Relaxed structures from a DFT study of SiH3 adsorbed on hydroxylated monoclinic HfO2(-111), with 2.3 terminal OH and 2.3 bridging OH per nm²

They can include metastable forms and reference structures, such as a clean host or a free molecule. Learned potentials proposed many of the starting structures, and made any amorphous part.

A slab (H15Hf36O78Si, net moment 1 μB), relaxed in r2SCAN+rVV10 with the first 45 atoms held:
130
Lattice="11.8704 0 0 -4.9449 11.0328 0 0 0 28" pbc="T T F"
H 5.751 0.775 5.004
H 0.148 4.439 5
H 6.411 8.122 5.001
O 6.536 0.742 5.556
O 0.933 4.409 5.553
O 7.196 8.091 5.554
H 7.313 2.317 5.789
H 1.708 5.995 5.787
H -3.897 9.674 5.787
O 7.827 3.063 6.194
O 2.221 6.74 6.193
O -3.384 10.418 6.194
O 10.59 0.437 6.717
O 4.985 4.115 6.717
O -0.62 7.793 6.717
O 4.18 0.523 6.891
O -1.425 4.201 6.891
O 4.84 7.878 6.891
O 1.743 1.992 7.309
Hf 9.5 2.307 7.263
O 8.008 5.67 7.308
Hf 3.895 5.984 7.263
O 2.403 9.348 7.307
Hf -1.71 9.662 7.263
Hf 6.26 0.164 7.485
O 8.253 0.694 7.528
Hf 3.756 2.563 7.468
Hf 0.655 3.841 7.484
O 2.648 4.372 7.528
Hf -1.849 6.241 7.467
Hf 6.92 7.519 7.484
O -2.957 8.05 7.527
Hf 4.416 9.918 7.467
Hf 0.508 0.409 7.787
Hf 6.774 4.087 7.787
Hf 1.168 7.764 7.787
O 5.817 2.115 8.188
O 0.213 5.793 8.187
O 6.478 9.47 8.187
O -0.555 2.245 8.378
O 5.71 5.923 8.378
O 0.104 9.6 8.378
O 8.502 3.201 8.729
O 2.897 6.879 8.728
O -2.708 10.556 8.728
O 3.692 2.749 9.435
O -1.909 6.444 9.437
O 4.358 10.117 9.429
O 6.6 0.146 9.787
O 1.01 3.812 9.788
O 7.28 7.502 9.797
O 0.211 0.296 9.938
O 6.477 3.985 9.938
O 0.864 7.655 9.943
Hf 5.489 1.974 10.294
Hf -0.114 5.651 10.296
Hf 6.15 9.331 10.295
Hf -0.268 2.268 10.543
Hf 5.998 5.958 10.542
O -1.377 4.085 10.613
O 4.884 7.77 10.619
Hf 0.388 9.628 10.586
O 4.228 0.409 10.664
O 9.623 1.686 10.66
Hf 8.513 3.497 10.749
O 4.017 5.362 10.661
Hf 2.9 7.175 10.746
O -1.588 9.025 10.669
Hf -2.69 10.835 10.757
Hf 8.356 0.127 10.967
Hf 2.758 3.801 10.977
Hf -2.836 7.464 11.005
O 2.432 9.161 11.348
O 1.784 1.768 11.377
O 8.045 5.479 11.376
O 7.231 1.955 11.492
O 1.629 5.63 11.496
O -3.969 9.306 11.511
O 4.562 3.029 11.835
O 5.205 10.383 11.821
O -1.054 6.651 11.855
O -0.279 2.519 12.57
O 5.98 6.195 12.571
O 0.326 9.804 12.623
O 8.803 3.497 12.906
O 3.19 7.19 12.907
O -2.402 10.816 13.008
O 2.423 3.675 13.06
O -3.12 7.365 13.138
O 3.087 11.03 13.063
Hf 1.47 1.674 13.511
Hf 7.728 5.352 13.51
Hf 2.099 9.032 13.488
O 6.231 8.742 13.617
O 0 5.022 13.736
O 5.607 1.453 13.762
Hf 7.599 1.936 13.803
Hf 4.497 3.26 13.792
Hf 1.995 5.596 13.807
Hf -1.088 6.763 13.847
Hf -3.707 9.294 13.804
Hf 5.12 10.566 13.783
O 0.204 0.1 13.974
Hf -1.268 3.417 14.041
O 6.519 3.795 14.005
Hf 4.989 7.153 14.015
O 0.905 7.418 14.037
Hf -0.584 10.951 14.117
O 9.665 1.554 14.409
O 4.055 5.266 14.409
O 3.263 1.744 14.534
O 3.936 9.009 14.549
O -2.352 5.256 14.561
O -1.471 8.861 14.617
O 1.21 10.14 15.008
O 0.424 2.688 15.095
O 6.673 6.407 15.08
H 0.94 3.443 15.494
H 7.16 7.158 15.504
H 1.694 10.85 15.501
O 7.34 1.396 15.745
O 1.705 4.963 15.719
O 7.778 8.767 15.707
H -1.062 7.105 16.127
Si -1.039 8.651 16.242
H 8.129 1.371 16.292
H 2.474 4.931 16.292
H -3.546 8.91 16.485
H 0.288 8.857 16.843
H -2.087 8.913 17.262

A slab (H15Hf36O78Si, net moment 1 μB), relaxed in r2SCAN+rVV10 with the first 45 atoms held:
130
Lattice="11.8704 0 0 -4.9449 11.0328 0 0 0 28" pbc="T T F"
H 5.751 0.775 5.004
H 0.148 4.439 5
H 6.411 8.122 5.001
O 6.536 0.742 5.556
O 0.933 4.409 5.553
O 7.196 8.091 5.554
H 7.313 2.317 5.789
H 1.708 5.995 5.787
H -3.897 9.674 5.787
O 7.827 3.063 6.194
O 2.221 6.74 6.193
O -3.384 10.418 6.194
O 10.59 0.437 6.717
O 4.985 4.115 6.717
O -0.62 7.793 6.717
O 4.18 0.523 6.891
O -1.425 4.201 6.891
O 4.84 7.878 6.891
O 1.743 1.992 7.309
Hf 9.5 2.307 7.263
O 8.008 5.67 7.308
Hf 3.895 5.984 7.263
O 2.403 9.348 7.307
Hf -1.71 9.662 7.263
Hf 6.26 0.164 7.485
O 8.253 0.694 7.528
Hf 3.756 2.563 7.468
Hf 0.655 3.841 7.484
O 2.648 4.372 7.528
Hf -1.849 6.241 7.467
Hf 6.92 7.519 7.484
O -2.957 8.05 7.527
Hf 4.416 9.918 7.467
Hf 0.508 0.409 7.787
Hf 6.774 4.087 7.787
Hf 1.168 7.764 7.787
O 5.817 2.115 8.188
O 0.213 5.793 8.187
O 6.478 9.47 8.187
O -0.555 2.245 8.378
O 5.71 5.923 8.378
O 0.104 9.6 8.378
O 8.502 3.201 8.729
O 2.897 6.879 8.728
O -2.708 10.556 8.728
O 3.695 2.762 9.43
O -1.899 6.447 9.434
O 4.356 10.112 9.436
O 6.606 0.143 9.793
O 1.01 3.822 9.783
O 7.277 7.519 9.803
O 0.206 0.289 9.939
O 6.472 3.982 9.943
O 0.86 7.657 9.942
Hf 5.495 1.983 10.29
Hf -0.104 5.647 10.29
Hf 6.138 9.33 10.288
Hf -0.269 2.272 10.543
O 4.223 0.412 10.618
O -1.375 4.084 10.607
Hf 5.995 5.96 10.59
O 4.881 7.769 10.622
Hf 0.383 9.629 10.572
O 9.627 1.672 10.672
Hf 8.513 3.495 10.747
O 4.021 5.366 10.686
O -1.603 9.032 10.687
Hf -2.687 10.858 10.742
Hf 2.906 7.177 10.759
Hf 8.354 0.12 10.981
Hf 2.757 3.804 10.977
Hf -2.843 7.445 10.985
O 1.77 1.786 11.345
O 8.07 5.476 11.339
O 2.412 9.156 11.361
O 7.234 1.957 11.492
O 1.635 5.636 11.495
O -3.991 9.314 11.549
O 4.547 3.006 11.827
O -1.055 6.654 11.848
O 5.215 10.336 11.857
O -0.29 2.521 12.571
O 6.028 6.229 12.603
O 0.321 9.852 12.616
O 8.8 3.507 12.91
O -2.377 10.881 12.937
O 3.172 7.216 12.955
O 8.023 0.009 13.058
O 2.39 3.651 13.053
O -3.152 7.349 13.103
Hf 1.478 1.704 13.496
Hf 7.713 5.345 13.496
Hf 2.099 9.032 13.506
O 5.606 1.394 13.718
O 0.001 5.037 13.721
Hf -3.66 9.315 13.672
Hf 7.596 1.929 13.804
Hf 4.489 3.245 13.784
Hf 2.01 5.598 13.813
Hf -1.087 6.797 13.812
Hf 5.134 10.604 13.811
O 0.246 0.119 13.96
Hf -1.263 3.449 14.04
O 6.519 3.755 14.033
O 0.874 7.434 14.017
O 6.298 8.806 13.97
Hf 4.953 7.227 14.122
Hf -0.575 10.92 14.102
O 4.062 5.194 14.279
O 9.658 1.57 14.432
O -1.606 8.901 14.489
O 3.901 9.095 14.524
O 3.269 1.713 14.558
O -2.331 5.288 14.567
O 0.424 2.705 15.096
O 6.751 6.355 15.085
O 1.12 10.075 15.082
H 0.944 3.449 15.504
H 1.633 10.803 15.524
O 7.298 1.338 15.734
O 1.715 4.992 15.723
H 6.597 5.882 15.907
O -3.482 9.081 15.856
H -1.173 10.479 16.122
H 8.079 1.308 16.293
H 2.469 5.05 16.317
Si -1.798 9.05 16.264
H -1.061 7.735 16.428
H 7.718 9.13 16.544
H -2.045 9.297 17.733
